Relaxed structures: OsTlOCl4

In OsTlOCl4, every Tl atom was replaced by Ga or In. Each began in the structure of OsTlOCl4, and the atoms and the lattice relaxed within its symmetry.

OsTlOCl4 (C2/m), relaxed in SCAN+rVV10 (VASP):
{"group": "C2/m", "cell": {"a": 11.828, "b": 3.689, "c": 7.303, "beta": 108.96}, "sites": [["Cl", "4i", 0.1412, 0.5, 0.3391], ["Cl", "4i", 0.1486, 0.5, 0.8059], ["O", "2c", 0, 0, 0.5], ["Os", "2d", 0, 0.5, 0.5], ["Tl", "2a", 0, 0, 0]]}

OsGaOCl4 (C2/m), unstable to distortion according to a learned potential, relaxed in rVV10 (our DFT code):
{"group": "C2/m", "cell": {"a": 11.859, "b": 3.71, "c": 7.07, "beta": 108.01}, "sites": [["Cl", "4i", 0.1407, 0.5, 0.322], ["Cl", "4i", 0.1454, 0.5, 0.8209], ["Ga", "2a", 0, 0, 0], ["O", "2c", 0, 0, 0.5], ["Os", "2d", 0, 0.5, 0.5]]}

OsInOCl4 (C2/m), relaxed in rVV10 (our DFT code):
{"group": "C2/m", "cell": {"a": 11.851, "b": 3.733, "c": 7.224, "beta": 108.55}, "sites": [["Cl", "4i", 0.1416, 0.5, 0.3277], ["Cl", "4i", 0.1471, 0.5, 0.8168], ["In", "2a", 0, 0, 0], ["O", "2c", 0, 0, 0.5], ["Os", "2d", 0, 0.5, 0.5]]}

OsInOCl4 (C2/m), relaxed in SCAN+rVV10 (VASP):
{"group": "C2/m", "cell": {"a": 11.79, "b": 3.691, "c": 7.007, "beta": 107.79}, "sites": [["Cl", "4i", 0.1391, 0.5, 0.3209], ["Cl", "4i", 0.1436, 0.5, 0.8187], ["In", "2a", 0, 0, 0], ["O", "2c", 0, 0, 0.5], ["Os", "2d", 0, 0.5, 0.5]]}

OsInOCl4 (C2/m), relaxed in LDA (SIESTA):
{"group": "C2/m", "cell": {"a": 11.386, "b": 3.668, "c": 6.953, "beta": 108.53}, "sites": [["Cl", "4i", 0.1435, 0.5, 0.3239], ["Cl", "4i", 0.1476, 0.5, 0.8227], ["In", "2a", 0, 0, 0], ["O", "2c", 0, 0, 0.5], ["Os", "2d", 0, 0.5, 0.5]]}
